Relaxed structures: In0.5Ga0.5As0.9375Sb0.0625/Al0.6875Ga0.3125As0.5Sb0.5 on InP(001)

Each layer is strained to the substrate's lattice, and an alloy is one quasirandom cell.

A superlattice of the two layers (Al18As37Ga16In14Sb11), relaxed in r2SCAN:
96
Lattice="8.3226 0 0 0 8.3226 0 0 0 35.4601" pbc="T T T"
Ga 4.147 4.171 0.621
In 0.025 4.101 0.715
In 4.168 8.31 0.692
In 0.002 0.046 0.764
As 6.118 4.152 2.096
As 2.213 4.234 2.176
As 6.228 0.016 2.28
As 2.103 8.234 2.315
In 2.126 2.114 3.744
Ga 2.127 6.194 3.704
In 6.207 6.189 3.742
In 6.188 2.141 3.766
As 0.117 6.13 5.146
As 0.002 2.191 5.273
As 4.05 6.233 5.261
As 4.149 2.081 5.378
Ga 0.042 4.201 6.672
Ga 4.122 4.176 6.666
In 0.034 8.284 6.682
Ga 4.116 8.302 6.673
As 6.225 4.248 7.979
As 2.1 4.155 8.091
As 6.114 8.234 8.086
As 2.199 0.017 8.199
Ga 2.193 6.208 9.475
Ga 6.1 6.202 9.454
Ga 2.124 2.127 9.554
In 6.209 2.117 9.552
Sb 8.307 6.244 10.846
As 0.116 2.089 10.964
As 4.147 6.13 10.968
As 4.051 2.197 11.083
Ga 4.114 4.198 12.531
In 4.107 8.291 12.49
In 0.065 0.045 12.578
In 0.035 4.127 12.59
As 6.225 0.018 14.003
As 6.126 4.157 13.964
As 2.184 4.269 14.102
As 2.11 8.223 14.191
In 6.226 6.25 15.548
In 2.109 2.108 15.61
In 6.209 2.086 15.562
Ga 2.106 6.223 15.632
As 8.3 2.084 17.148
As 0.068 6.241 17.067
As 4.099 6.253 17.108
As 4.182 2.072 17.188
Al 4.235 4.169 18.455
Al 8.244 4.182 18.451
Al 0.007 8.307 18.483
Al 4.158 8.318 18.502
As 2.088 0.02 19.878
As 6.234 4.165 19.886
As 6.24 8.312 19.852
Sb 2.082 4.157 19.96
Ga 6.187 6.253 21.25
Al 6.237 2.061 21.266
Al 2.082 1.954 21.408
Al 2.178 6.385 21.352
As 4.2 2.043 22.707
As 8.28 2.019 22.711
As 4.21 6.283 22.73
Sb 8.301 6.275 22.801
Ga 4.171 4.158 24.057
Ga 4.256 0.01 24.156
Al 8.316 4.006 24.156
Ga 8.212 0.115 24.282
Sb 2.112 0.038 25.705
As 6.193 0.055 25.683
Sb 2.119 4.113 25.7
Sb 6.207 4.126 25.701
Al 6.236 6.378 27.097
Al 6.128 1.963 27.229
Ga 2.078 6.239 27.228
Al 2.217 2.074 27.366
As 4.221 2.027 28.779
Sb 8.288 2.033 28.768
Sb 4.2 6.275 28.754
Sb 8.277 6.294 28.767
Al 4.289 4.043 30.179
Al 4.173 0.1 30.314
Al 8.175 4.159 30.297
Al -0.001 0.009 30.455
Sb 2.112 4.128 31.664
As 6.189 4.113 31.744
As 6.188 0.04 31.771
As 2.143 0.053 31.754
Ga 6.11 6.23 33.075
Al 2.232 6.325 33.111
Al 6.215 2.084 33.217
Al 2.098 2.02 33.253
Sb 8.316 6.256 34.474
As 4.155 2.15 34.636
As 8.319 2.054 34.55
As 4.174 6.173 34.602
